Relaxed point defects in SbPO5 (C2/c)

Each is one defect in a periodic cell, named by the atoms that it adds and removes. Nearby atoms may have rearranged, and its site needn't be the most stable one. Unless it was free, the lattice is the bulk crystal's, which may come from another functional.

One O vacancy (O49P10Sb10, charge +2), loosely relaxed in r2SCAN+rVV10:
69
Lattice="-6.4719 -4.0296 6.2837 -7.0191 -4.0296 -6.3823 3.0991 -8.0593 -6.3084" pbc="T T T"
O -3.651 -8.517 -8.968
O -7.023 -12.534 -8.907
O -1.94 -10.294 -8.751
P -2.971 -9.452 -7.974
O -6.248 -8.782 -7.968
P -6.287 -13.436 -7.923
O 0.478 -8.914 -7.947
O -3.997 -10.338 -7.267
O -5.538 -12.573 -6.911
O -2.228 -8.645 -6.914
Sb -3.691 -12.082 -6.372
Sb -0.378 -8.22 -6.394
Sb -6.933 -8.037 -6.341
O -8.357 -11.52 -5.858
O -5.096 -7.499 -5.829
O 1.478 -7.518 -5.841
O -10.211 -13.819 -5.605
O -0.019 -9.936 -5.517
O -6.607 -9.797 -5.459
O -3.336 -5.765 -5.461
O -4.375 -11.352 -4.751
P -7.639 -10.688 -4.769
O -1.038 -7.39 -4.798
P -4.35 -6.689 -4.778
O -7.662 -7.314 -4.717
O -8.668 -9.855 -3.999
O -2.016 -9.924 -3.965
O -5.34 -5.822 -3.958
O 1.234 -5.754 -4.044
O -6.995 -11.676 -3.82
O -3.641 -7.629 -3.811
Sb -5.172 -12.14 -3.2
Sb -1.812 -8.098 -3.202
Sb -8.555 -8.035 -3.192
Sb -4.948 -4.073 -3.108
O -3.152 -4.367 -2.495
O -11.709 -10.253 -2.433
O -5.063 -10.31 -2.385
O -1.552 -6.285 -2.375
O -8.384 -6.244 -2.387
O -6.7 -8.392 -2.296
O -6.109 -4.713 -1.76
O -9.384 -8.809 -1.661
P -6.115 -9.572 -1.572
O -2.68 -8.772 -1.6
P -2.472 -5.384 -1.56
O -7.178 -10.482 -0.99
O -10.409 -6.258 -0.872
O -3.591 -6.223 -0.888
O -0.241 -2.245 -0.812
O -11.974 -8.553 -0.62
O -1.746 -4.61 -0.477
O -5.284 -9.059 -0.25
Sb -10.131 -8.052 -0.077
Sb -3.141 -7.915 0.029
O -8.277 -7.602 0.508
O -4.922 -3.564 0.494
O -6.503 -5.841 0.678
P -4.67 -10.152 0.886
O -10.965 -7.304 1.521
O -4.129 -7.265 1.513
P -7.507 -6.703 1.468
P -4.147 -2.753 1.541
O -8.511 -5.832 2.23
O -6.744 -7.564 2.47
O -3.377 -3.679 2.472
Sb -4.93 -7.995 3.137
O -6.448 -4.462 3.772
P -5.702 -5.375 4.742

One O vacancy (O49P10Sb10, charge +1, atomic moments summing to 0.7 μB), loosely relaxed in r2SCAN+rVV10:
69
Lattice="-6.4719 -4.0296 6.2837 -7.0191 -4.0296 -6.3823 3.0991 -8.0593 -6.3084" pbc="T T T"
O -3.649 -8.494 -8.898
O -7.027 -12.432 -8.839
O -1.884 -10.241 -8.668
O -6.273 -8.823 -7.988
P -6.287 -13.416 -7.933
P -2.947 -9.449 -7.924
O 0.484 -8.902 -7.931
O -3.984 -10.36 -7.254
O -5.532 -12.629 -6.867
O -2.25 -8.628 -6.824
Sb -0.38 -8.216 -6.383
Sb -6.971 -8.05 -6.381
O -5.111 -7.534 -5.908
O 1.498 -7.516 -5.863
O -8.357 -11.528 -5.847
O -10.188 -13.811 -5.648
O 0.003 -9.916 -5.485
O -6.625 -9.798 -5.481
O -3.332 -5.822 -5.529
P -7.639 -10.687 -4.766
O -0.974 -7.357 -4.777
O -7.678 -7.325 -4.753
P -4.354 -6.739 -4.837
O -4.385 -11.357 -4.746
O -8.657 -9.845 -3.998
O -5.324 -5.933 -3.984
O 1.292 -5.778 -4.042
O -1.959 -9.903 -3.899
O -3.617 -7.736 -3.939
O -6.985 -11.669 -3.817
Sb -5.166 -12.155 -3.196
Sb -11.933 -12.049 -3.234
Sb -8.536 -8.009 -3.197
Sb -1.815 -8.046 -3.203
Sb -5.265 -4.026 -3.241
O -11.719 -10.258 -2.451
O -8.391 -6.18 -2.469
O -3.4 -4.378 -2.516
O -5.062 -10.314 -2.381
O -1.679 -6.213 -2.437
O -6.683 -8.387 -2.302
O -9.339 -8.803 -1.665
P -6.111 -9.571 -1.571
O -2.697 -8.728 -1.614
P -2.618 -5.309 -1.62
O -6.017 -4.835 -1.602
O -7.181 -10.485 -1.005
O -10.401 -6.295 -0.964
O -3.63 -6.206 -0.84
O -0.244 -2.244 -0.832
O -11.948 -8.571 -0.624
O -1.808 -4.539 -0.572
O -5.296 -9.062 -0.242
Sb -10.088 -8.061 -0.068
Sb -3.143 -7.888 0.024
Sb -6.761 -4.052 -0.042
O -8.211 -7.583 0.478
O -4.918 -3.533 0.555
O -6.456 -5.828 0.814
P -4.64 -10.156 0.872
O -10.8 -7.272 1.496
O -4.112 -7.287 1.537
P -7.485 -6.724 1.508
P -4.125 -2.734 1.576
O -8.495 -5.867 2.284
O -6.746 -7.63 2.493
O -3.356 -3.682 2.485
O -6.437 -4.44 3.788
P -5.692 -5.373 4.742

One Sb vacancy (O50P10Sb9, charge -5), loosely relaxed in r2SCAN+rVV10:
69
Lattice="-6.4719 -4.0296 6.2837 -7.0191 -4.0296 -6.3823 3.0991 -8.0593 -6.3084" pbc="T T T"
P -4.594 -10.721 -11.113
O -3.959 -11.742 -10.067
O -6.872 -12.572 -9.011
O -3.601 -8.464 -8.764
O -1.888 -10.293 -8.673
P -6.194 -13.456 -7.996
O -6.232 -8.74 -8.024
P -2.869 -9.419 -7.873
O 0.484 -8.83 -7.896
O -3.874 -10.335 -7.141
O -5.441 -12.613 -6.961
O -2.087 -8.646 -6.822
Sb -7.058 -8.044 -6.455
Sb -0.235 -8.071 -6.266
O -8.251 -11.557 -6.002
O -5.207 -7.467 -5.898
O 1.584 -7.631 -5.681
O -3.418 -5.779 -5.575
O -10.049 -13.976 -5.515
O -6.647 -9.696 -5.466
P -7.722 -10.726 -4.937
O -4.381 -11.355 -4.764
O -7.779 -7.287 -4.822
P -4.424 -6.697 -4.845
O -1.06 -7.376 -4.695
O -8.78 -9.853 -4.161
O -2.028 -9.884 -4.16
O -3.693 -7.654 -3.956
O -5.403 -5.825 -4.044
O 1.38 -5.913 -3.878
O -7.008 -11.522 -3.794
Sb -8.54 -8.128 -3.272
Sb -5.227 -12.017 -3.16
Sb -5.196 -4.028 -3.204
Sb -1.866 -8.081 -3.065
O -3.332 -4.373 -2.651
O -6.759 -8.625 -2.64
O -1.655 -6.174 -2.459
O -8.296 -6.335 -2.393
O -11.737 -10.26 -2.278
O -4.986 -10.292 -2.275
O -2.582 -8.955 -1.663
O -9.384 -8.792 -1.671
P -2.699 -5.396 -1.606
O -5.993 -4.792 -1.633
P -6.042 -9.417 -1.498
O -7.117 -10.445 -0.965
O -10.333 -6.25 -0.942
O -3.719 -6.169 -0.922
O -0.303 -2.151 -0.765
O -1.858 -4.458 -0.654
O -12.035 -8.439 -0.639
O -5.511 -8.583 -0.437
Sb -10.16 -8.012 -0.1
Sb -6.702 -4.073 -0.029
O -8.323 -7.531 0.527
O -4.829 -3.649 0.513
O -3.071 -1.876 0.735
O -6.53 -5.835 0.817
O -10.873 -7.297 1.505
P -4.11 -2.713 1.5
O -4.164 -7.164 1.613
P -7.571 -6.689 1.562
O -8.567 -5.751 2.268
O -3.375 -3.571 2.534
O -6.892 -7.575 2.576
Sb -4.879 -8.035 3.012
O -6.472 -4.484 3.723
P -5.735 -5.343 4.755

One P vacancy (O50P9Sb10, charge -5), loosely relaxed in r2SCAN+rVV10:
69
Lattice="-6.4719 -4.0296 6.2837 -7.0191 -4.0296 -6.3823 3.0991 -8.0593 -6.3084" pbc="T T T"
O -4.128 -11.705 -9.72
O -6.978 -12.578 -8.967
O -3.633 -8.477 -8.753
O -1.856 -10.314 -8.629
O 0.326 -8.917 -8.078
P -6.206 -13.414 -7.972
P -2.805 -9.389 -7.868
O -6.295 -8.836 -7.927
O -5.475 -12.52 -6.979
O -3.766 -10.26 -7.004
O -1.993 -8.53 -6.902
Sb -7.063 -8.035 -6.422
Sb -0.048 -8.037 -6.319
O 1.699 -7.57 -6.187
O -8.435 -11.331 -5.988
O -5.193 -7.552 -5.845
O -3.425 -5.845 -5.558
O -0.028 -9.938 -5.518
O -9.721 -13.723 -5.41
O -6.683 -9.705 -5.402
O -4.418 -11.384 -4.773
P -7.751 -10.657 -4.841
O -1.074 -7.368 -4.794
O -7.836 -7.297 -4.824
P -4.442 -6.722 -4.809
O -4.393 -3.368 -4.738
O 1.014 -5.709 -4.173
O -2.038 -9.872 -4
O -8.773 -9.829 -4.022
O -5.44 -5.896 -4.024
O -7.068 -11.625 -3.894
O -3.687 -7.661 -3.878
Sb 1.531 -4.231 -3.271
Sb -5.238 -12.114 -3.205
Sb -8.533 -8.047 -3.208
Sb -1.815 -8.027 -3.2
Sb -5.462 -4.007 -3.222
O -6.701 -8.456 -2.615
O -3.487 -4.538 -2.566
O -5.021 -10.262 -2.522
O -11.771 -10.404 -2.418
O -8.288 -6.261 -2.376
O -1.65 -6.2 -2.444
O -2.567 -8.785 -1.662
P -5.963 -9.414 -1.636
O -9.328 -8.78 -1.628
P -2.695 -5.414 -1.613
O -5.796 -4.874 -1.456
O -7.026 -10.289 -0.988
O -10.289 -6.251 -0.886
O -11.939 -8.537 -0.777
O -3.581 -6.381 -0.848
O -0.272 -2.191 -0.796
O -5.182 -8.526 -0.706
O -1.913 -4.511 -0.619
Sb -10.145 -8.055 -0.05
Sb -6.702 -4.056 -0.033
Sb -3.306 -8.224 0.098
O -8.272 -7.648 0.564
O -4.865 -3.68 0.702
O -6.56 -5.863 0.79
O -4.118 -7.2 1.574
P -7.587 -6.701 1.563
P -4.121 -2.696 1.589
O -8.662 -5.76 2.121
O -3.372 -3.528 2.647
O -6.904 -7.421 2.687
O -6.463 -4.557 3.658
P -5.704 -5.431 4.667

One P vacancy (O50P9Sb10, charge -4, atomic moments summing to 0.9 μB), loosely relaxed in r2SCAN+rVV10:
69
Lattice="-6.4719 -4.0296 6.2837 -7.0191 -4.0296 -6.3823 3.0991 -8.0593 -6.3084" pbc="T T T"
O -4.129 -11.732 -9.735
O -6.998 -12.583 -8.931
O -3.591 -8.428 -8.742
O -1.862 -10.295 -8.646
O 0.316 -8.916 -8.073
P -6.208 -13.43 -7.958
O -6.256 -8.806 -7.999
P -2.796 -9.386 -7.859
O -5.472 -12.534 -6.972
O -3.787 -10.255 -7.033
O -2 -8.55 -6.86
Sb -7.046 -8.056 -6.446
Sb -0.057 -8.054 -6.313
O 1.698 -7.608 -6.151
O -8.508 -11.448 -5.937
O -5.193 -7.594 -5.825
O -3.435 -5.865 -5.559
O -0.037 -9.943 -5.492
O -6.734 -9.783 -5.522
O -10.105 -13.651 -5.261
P -7.776 -10.697 -4.856
O -4.426 -11.399 -4.774
O -7.832 -7.334 -4.846
P -4.443 -6.744 -4.798
O -4.451 -3.34 -4.774
O -1.024 -7.363 -4.746
O 1.348 -5.625 -4.292
O -2.043 -9.885 -3.956
O -8.767 -9.845 -4.038
O -5.43 -5.909 -4.013
O -7.056 -11.642 -3.918
O -3.677 -7.675 -3.863
Sb -11.863 -12.151 -3.354
Sb -5.239 -12.124 -3.195
Sb -8.54 -8.057 -3.219
Sb -1.823 -8.053 -3.179
Sb -5.456 -4.012 -3.218
O -6.708 -8.498 -2.658
O -3.451 -4.514 -2.626
O -5.011 -10.276 -2.488
O -11.727 -10.343 -2.396
O -8.3 -6.272 -2.381
O -1.636 -6.22 -2.436
P -2.677 -5.382 -1.657
P -5.983 -9.423 -1.645
O -9.322 -8.79 -1.629
O -2.597 -8.773 -1.595
O -5.768 -4.86 -1.454
O -7.03 -10.287 -0.965
O -10.29 -6.26 -0.864
O -3.599 -6.319 -0.89
O -0.256 -2.212 -0.816
O -11.953 -8.516 -0.749
O -5.23 -8.488 -0.723
O -1.889 -4.499 -0.659
Sb -10.132 -8.073 -0.046
Sb -6.702 -4.05 -0.047
Sb -3.41 -8.1 0.074
O -8.269 -7.678 0.584
O -4.886 -3.668 0.715
O -6.567 -5.868 0.765
O -4.131 -7.055 1.56
P -7.552 -6.73 1.555
P -4.13 -2.703 1.608
O -8.607 -5.818 2.189
O -6.811 -7.499 2.62
O -3.381 -3.551 2.652
O -6.459 -4.548 3.665
P -5.703 -5.4 4.685

One interstitial O atom (O51P10Sb10, charge -2), loosely relaxed in r2SCAN+rVV10:
71
Lattice="-6.4719 -4.0296 6.2837 -7.0191 -4.0296 -6.3823 3.0991 -8.0593 -6.3084" pbc="T T T"
P -4.683 -10.758 -11.146
O -3.949 -11.786 -10.287
O -7.024 -12.595 -9.057
O -2.052 -10.208 -8.79
O -3.77 -8.374 -8.775
P -6.25 -13.398 -8.007
O 0.353 -8.842 -7.963
O -6.388 -8.696 -8.019
P -2.994 -9.357 -7.912
O -5.489 -12.373 -7.191
O -3.939 -10.281 -7.147
O -2.179 -8.54 -6.905
Sb -7.051 -7.991 -6.385
Sb -0.318 -8.025 -6.385
Sb -3.696 -12.109 -6.32
O -8.519 -11.566 -5.877
O -5.176 -7.571 -5.791
O 1.518 -7.503 -5.794
O -10.136 -13.903 -5.606
O -6.787 -9.799 -5.584
O -0.036 -9.804 -5.516
O -3.407 -5.807 -5.517
P -7.79 -10.705 -4.834
O -7.81 -7.282 -4.789
O -1.061 -7.278 -4.782
P -4.42 -6.692 -4.795
O -4.313 -11.302 -4.706
O -8.822 -9.813 -4.108
O -2.065 -9.83 -4.043
O -5.408 -5.842 -3.991
O -7.077 -11.556 -3.817
O -3.682 -7.615 -3.819
O 1.463 -5.884 -3.848
Sb -5.201 -12.34 -3.295
Sb -8.581 -8.057 -3.225
Sb -1.838 -8.042 -3.22
Sb -5.239 -4.011 -3.211
O -6.735 -8.494 -2.609
O -3.384 -4.445 -2.563
O -5.094 -10.389 -2.459
O -11.879 -10.182 -2.527
O -8.342 -6.257 -2.41
O -1.632 -6.233 -2.387
P -5.981 -9.457 -1.678
O -9.392 -8.783 -1.669
O -2.578 -8.803 -1.633
P -2.629 -5.362 -1.603
O -5.988 -4.729 -1.627
O -7.038 -10.254 -0.879
O -3.632 -6.274 -0.882
O -10.337 -6.198 -0.898
O -5.177 -8.591 -0.693
O -0.213 -2.111 -0.656
O -11.879 -8.56 -0.603
O -1.89 -4.494 -0.586
Sb -3.362 -8.074 -0.053
Sb -10.081 -8.003 -0.044
O -4.888 -3.508 0.497
O -8.305 -7.602 0.553
O -6.471 -5.826 0.747
O -10.902 -7.294 1.534
O -8.799 -5.476 1.459
P -4.151 -2.647 1.513
O -3.986 -7.325 1.571
P -7.587 -6.615 1.598
O -6.614 -7.914 1.967
O -3.405 -3.534 2.509
Sb -5.035 -7.991 3.045
O -7.542 -6.229 3.155
O -6.483 -4.165 4.029
P -5.746 -5.269 4.76

One interstitial O atom (O51P10Sb10, charge -1, atomic moments summing to 0.9 μB), loosely relaxed in r2SCAN+rVV10:
71
Lattice="-6.4719 -4.0296 6.2837 -7.0191 -4.0296 -6.3823 3.0991 -8.0593 -6.3084" pbc="T T T"
P -4.654 -10.784 -11.161
O -3.936 -11.829 -10.312
O -7.007 -12.518 -8.977
O -2.014 -10.243 -8.793
O -3.712 -8.386 -8.782
P -6.266 -13.392 -7.962
O 0.419 -8.776 -7.984
O -6.369 -8.711 -8.035
P -2.954 -9.386 -7.924
O -3.934 -10.303 -7.194
O -5.518 -12.479 -7.007
O -2.141 -8.579 -6.906
Sb -7.057 -7.977 -6.416
Sb -0.298 -8.027 -6.381
Sb -3.683 -12.089 -6.301
O -8.499 -11.569 -5.866
O -5.186 -7.565 -5.817
O 1.543 -7.505 -5.823
O -10.123 -13.911 -5.618
O -6.802 -9.771 -5.604
O -3.438 -5.797 -5.567
O -0.026 -9.812 -5.533
P -7.824 -10.642 -4.856
O -4.411 -11.178 -4.783
O -7.798 -7.252 -4.807
O -1.028 -7.27 -4.78
P -4.425 -6.697 -4.815
O -8.857 -9.748 -4.151
O -2.049 -9.802 -4.034
O -5.413 -5.861 -3.996
O -3.658 -7.607 -3.858
O -7.113 -11.447 -3.783
O 1.498 -5.935 -3.835
Sb -5.268 -12.031 -3.282
Sb -8.584 -8.006 -3.239
Sb -1.821 -8.013 -3.21
Sb -5.248 -4.043 -3.202
O -1.205 -2.934 -3.099
O -6.742 -8.462 -2.602
O -3.425 -4.476 -2.559
O -11.871 -10.248 -2.549
O -5.013 -10.257 -2.397
O -8.359 -6.22 -2.405
O -1.63 -6.21 -2.387
O -9.367 -8.764 -1.673
P -5.993 -9.372 -1.627
O -2.594 -8.785 -1.641
P -2.636 -5.353 -1.597
O -6.02 -4.756 -1.603
O -7.018 -10.245 -0.882
O -3.616 -6.266 -0.85
O -10.383 -6.207 -0.91
O -11.942 -8.461 -0.777
O -0.228 -2.104 -0.718
O -5.201 -8.514 -0.642
O -1.897 -4.465 -0.597
Sb -10.13 -8.005 -0.079
Sb -3.343 -8.066 -0.045
O -8.351 -7.484 0.523
O -4.9 -3.505 0.526
O -6.506 -5.755 0.932
O -10.932 -7.331 1.511
P -4.147 -2.629 1.521
O -3.926 -7.337 1.594
P -7.585 -6.699 1.64
O -6.485 -7.971 1.834
O -8.726 -5.516 1.894
O -3.409 -3.505 2.528
Sb -4.964 -8.058 3.04
O -6.542 -4.386 3.751
P -5.758 -5.308 4.673

One interstitial Sb atom (O50P10Sb11, charge +5), loosely relaxed in r2SCAN+rVV10:
71
Lattice="-6.4719 -4.0296 6.2837 -7.0191 -4.0296 -6.3823 3.0991 -8.0593 -6.3084" pbc="T T T"
P -4.602 -10.745 -11.078
O -3.921 -11.72 -10.125
O -1.892 -10.103 -9.166
O -3.595 -8.349 -8.957
O -7.074 -12.585 -8.836
P -2.836 -9.287 -8.053
O -6.238 -8.791 -7.995
P -6.231 -13.308 -7.834
O -3.717 -10.355 -7.432
O -1.977 -8.606 -7.037
O -5.47 -12.358 -6.94
O -7.175 -14.118 -6.734
Sb -7.013 -7.99 -6.439
Sb -3.595 -12.009 -6.313
Sb -0.177 -8.037 -6.326
O -5.146 -7.66 -5.811
O 1.72 -7.44 -5.837
O -8.516 -11.8 -5.703
O -6.8 -9.871 -5.649
O 0.04 -9.82 -5.503
O -3.372 -5.913 -5.499
O -9.894 -13.829 -5.399
Sb -7.79 -13.56 -4.813
O -4.438 -11.235 -4.775
P -7.785 -10.656 -4.844
O -7.755 -7.26 -4.829
P -4.42 -6.809 -4.79
O -4.41 -3.436 -4.792
O -0.969 -7.3 -4.75
O -8.784 -9.855 -4.074
O -5.446 -5.894 -4.079
O -2.036 -9.822 -4.021
O 1.437 -5.787 -3.996
O -7.058 -11.78 -3.946
O -3.696 -7.649 -3.755
Sb -8.572 -7.983 -3.283
Sb -1.834 -8.039 -3.2
Sb -5.029 -11.979 -3.13
Sb -5.261 -4.23 -3.122
O -6.758 -8.467 -2.631
O -3.376 -4.411 -2.595
O -11.649 -10.261 -2.445
O -4.978 -10.178 -2.415
O -1.622 -6.228 -2.4
O -8.461 -6.312 -2.168
O -9.311 -8.886 -1.762
O -5.91 -12.82 -1.677
P -6.052 -9.381 -1.644
O -2.592 -8.791 -1.557
P -2.579 -5.322 -1.626
O -6.003 -4.875 -1.538
O -7.024 -10.335 -0.95
O -3.606 -6.174 -0.847
O -0.172 -2.139 -0.817
O -11.882 -8.44 -0.724
O -5.338 -8.533 -0.576
O -1.832 -4.441 -0.636
Sb -10.01 -8.269 -0.158
Sb -3.537 -7.977 -0.129
O -8.263 -7.675 0.527
O -4.853 -3.505 0.521
O -6.611 -5.762 0.821
O -4.164 -7.268 1.511
P -7.587 -6.712 1.496
P -4.106 -2.623 1.537
O -8.766 -5.766 2.102
O -3.388 -3.528 2.545
O -6.866 -7.462 2.601
Sb -4.951 -7.998 3.11
O -6.332 -4.45 3.657
P -5.619 -5.344 4.686

One interstitial Sb atom (O50P10Sb11, charge +3), loosely relaxed in r2SCAN+rVV10:
71
Lattice="-6.4719 -4.0296 6.2837 -7.0191 -4.0296 -6.3823 3.0991 -8.0593 -6.3084" pbc="T T T"
P -4.655 -10.748 -11.115
O -3.91 -11.706 -10.189
O -3.574 -8.487 -8.957
O -7.018 -12.595 -8.852
O -1.912 -10.308 -8.92
P -2.86 -9.414 -7.984
O -6.224 -8.789 -7.978
P -6.215 -13.41 -7.871
O -3.833 -10.357 -7.29
O -2.044 -8.628 -6.986
O -5.498 -12.511 -6.871
Sb -7.005 -7.97 -6.435
Sb -3.61 -12.063 -6.296
Sb -0.23 -8.045 -6.34
O -8.537 -11.522 -5.795
O -5.129 -7.613 -5.834
O 1.643 -7.498 -5.82
O -6.745 -9.752 -5.605
O -10.047 -13.825 -5.502
O 0.013 -9.83 -5.518
O -3.338 -5.921 -5.502
Sb -7.788 -13.567 -4.813
O -4.399 -11.246 -4.767
P -7.764 -10.564 -4.841
O -7.743 -7.206 -4.838
P -4.387 -6.807 -4.789
O -4.411 -3.516 -4.794
O -0.985 -7.316 -4.743
O -8.802 -9.739 -4.115
O -2.026 -9.837 -4
O -5.412 -5.934 -4.031
O 1.386 -5.831 -3.967
O -6.995 -11.488 -3.854
O -3.662 -7.682 -3.783
Sb -11.93 -12.072 -3.257
Sb -8.52 -7.97 -3.281
Sb -1.804 -8.056 -3.174
Sb -5.076 -11.967 -3.147
Sb -5.258 -4.234 -3.124
O -6.696 -8.492 -2.646
O -3.364 -4.448 -2.604
O -11.649 -10.281 -2.447
O -1.605 -6.239 -2.388
O -4.907 -10.204 -2.333
O -8.335 -6.268 -2.282
O -5.966 -12.803 -1.686
O -9.241 -8.864 -1.739
P -5.993 -9.372 -1.619
P -2.576 -5.334 -1.623
O -6.031 -4.876 -1.552
O -2.56 -8.776 -1.543
O -6.991 -10.294 -0.906
O -3.623 -6.18 -0.868
O -0.197 -2.149 -0.854
O -11.873 -8.497 -0.727
O -10.27 -6.257 -0.651
O -5.284 -8.491 -0.578
O -1.827 -4.445 -0.642
Sb -9.996 -8.263 -0.153
Sb -3.462 -7.955 -0.081
O -4.856 -3.532 0.548
O -8.26 -7.631 0.585
O -6.519 -5.806 0.819
P -7.515 -6.707 1.545
P -4.106 -2.64 1.549
O -4.14 -7.274 1.551
O -8.584 -5.755 2.221
O -6.79 -7.53 2.591
O -3.359 -3.506 2.565
O -6.356 -4.451 3.666
P -5.625 -5.353 4.667

One interstitial Sb atom (O50P10Sb11, charge +4, atomic moments summing to 0.9 μB), loosely relaxed in r2SCAN+rVV10:
71
Lattice="-6.4719 -4.0296 6.2837 -7.0191 -4.0296 -6.3823 3.0991 -8.0593 -6.3084" pbc="T T T"
P -4.64 -10.742 -11.101
O -3.923 -11.711 -10.167
O -1.913 -10.214 -9.042
O -3.588 -8.417 -8.96
O -7.051 -12.604 -8.858
P -2.855 -9.352 -8.019
O -6.232 -8.786 -7.987
P -6.222 -13.363 -7.862
O -3.788 -10.352 -7.356
O -2.016 -8.618 -7.013
O -5.49 -12.431 -6.915
Sb -7.012 -7.976 -6.439
Sb -3.609 -12.033 -6.304
Sb -0.211 -8.039 -6.336
O -5.142 -7.638 -5.819
O 1.671 -7.462 -5.835
O -8.538 -11.657 -5.749
O -6.78 -9.805 -5.63
O -9.985 -13.819 -5.457
O 0.02 -9.823 -5.514
O -3.366 -5.909 -5.51
Sb -7.794 -13.561 -4.814
O -4.425 -11.237 -4.774
P -7.782 -10.603 -4.846
O -0.985 -7.305 -4.75
O -7.757 -7.227 -4.84
P -4.41 -6.8 -4.793
O -4.417 -3.472 -4.797
O -8.806 -9.787 -4.107
O -5.439 -5.905 -4.063
O -2.043 -9.824 -4.021
O 1.401 -5.807 -3.981
O -7.031 -11.623 -3.901
O -3.683 -7.65 -3.767
Sb -8.551 -7.973 -3.289
Sb -1.825 -8.046 -3.189
Sb -5.058 -11.971 -3.141
Sb -5.267 -4.227 -3.124
O -6.731 -8.488 -2.653
O -3.376 -4.437 -2.608
O -11.649 -10.268 -2.447
O -4.942 -10.19 -2.374
O -1.612 -6.235 -2.39
O -8.386 -6.288 -2.236
O -9.276 -8.869 -1.756
O -5.944 -12.811 -1.684
P -6.027 -9.376 -1.638
O -2.582 -8.781 -1.553
P -2.58 -5.326 -1.628
O -6.021 -4.869 -1.546
O -7.013 -10.313 -0.934
O -3.612 -6.171 -0.851
O -0.184 -2.139 -0.836
O -11.881 -8.459 -0.737
O -1.832 -4.432 -0.651
O -5.319 -8.507 -0.585
O -10.267 -6.168 -0.547
Sb -10.007 -8.257 -0.165
Sb -3.506 -7.965 -0.107
O -4.86 -3.518 0.532
O -8.267 -7.655 0.564
O -6.569 -5.784 0.816
O -4.166 -7.268 1.526
P -7.554 -6.707 1.52
P -4.114 -2.628 1.54
O -8.679 -5.753 2.159
O -6.832 -7.486 2.602
O -3.381 -3.507 2.558
Sb -4.935 -8.016 3.115
O -6.351 -4.455 3.652
P -5.625 -5.346 4.671

One interstitial Sb atom (O50P10Sb11, charge +2, atomic moments summing to 0.9 μB), loosely relaxed in r2SCAN+rVV10:
71
Lattice="-6.4719 -4.0296 6.2837 -7.0191 -4.0296 -6.3823 3.0991 -8.0593 -6.3084" pbc="T T T"
P -4.718 -10.735 -11.111
O -4.045 -11.687 -10.158
O -6.986 -12.604 -8.893
O -1.837 -10.104 -8.926
O -3.626 -8.436 -8.934
P -2.844 -9.342 -7.991
O -6.223 -8.798 -7.985
P -6.204 -13.422 -7.889
O -3.757 -10.368 -7.319
O -5.502 -12.514 -6.884
O -2.096 -8.53 -6.946
Sb -6.978 -7.987 -6.432
Sb -0.255 -8.016 -6.342
O -5.083 -7.667 -5.877
O 1.608 -7.454 -5.865
O -8.545 -11.502 -5.801
O -6.729 -9.766 -5.59
O -3.334 -5.932 -5.553
O -10.081 -13.822 -5.479
O -0.001 -9.817 -5.544
O -4.418 -11.232 -4.774
P -7.77 -10.571 -4.845
O -7.73 -7.211 -4.849
P -4.357 -6.837 -4.829
O -4.375 -3.537 -4.826
Sb -7.816 -13.638 -4.696
O -0.977 -7.306 -4.73
O -8.798 -9.727 -4.123
O -5.412 -6.025 -4.071
O -2.018 -9.843 -4.003
O 1.304 -5.778 -4.026
O -7.015 -11.477 -3.83
O -3.616 -7.697 -3.818
Sb -8.509 -7.963 -3.287
Sb -5.105 -11.957 -3.157
Sb -1.778 -8.071 -3.164
Sb -5.293 -4.348 -3.048
O -6.685 -8.483 -2.661
O -3.257 -4.504 -2.633
O -11.685 -10.261 -2.484
O -4.912 -10.197 -2.34
O -8.306 -6.259 -2.314
O -1.522 -6.293 -2.333
O -9.234 -8.861 -1.752
O -5.984 -12.777 -1.68
P -5.985 -9.352 -1.625
P -2.516 -5.363 -1.623
O -2.559 -8.796 -1.546
O -6.059 -5.061 -1.421
O -6.991 -10.256 -0.904
O -3.583 -6.206 -0.883
O -0.194 -2.164 -0.85
O -11.877 -8.5 -0.747
O -10.267 -6.274 -0.734
O -5.265 -8.464 -0.606
O -1.794 -4.486 -0.604
Sb -9.992 -8.238 -0.172
Sb -3.435 -7.968 -0.065
Sb -6.714 -4.014 0.024
O -8.229 -7.588 0.555
O -4.854 -3.536 0.552
O -6.52 -5.757 0.975
O -4.161 -7.262 1.539
P -4.099 -2.636 1.536
P -7.541 -6.702 1.586
O -8.636 -5.77 2.26
O -3.341 -3.494 2.548
O -6.845 -7.551 2.635
Sb -4.943 -8.029 3.109
O -6.396 -4.437 3.686
P -5.646 -5.346 4.665
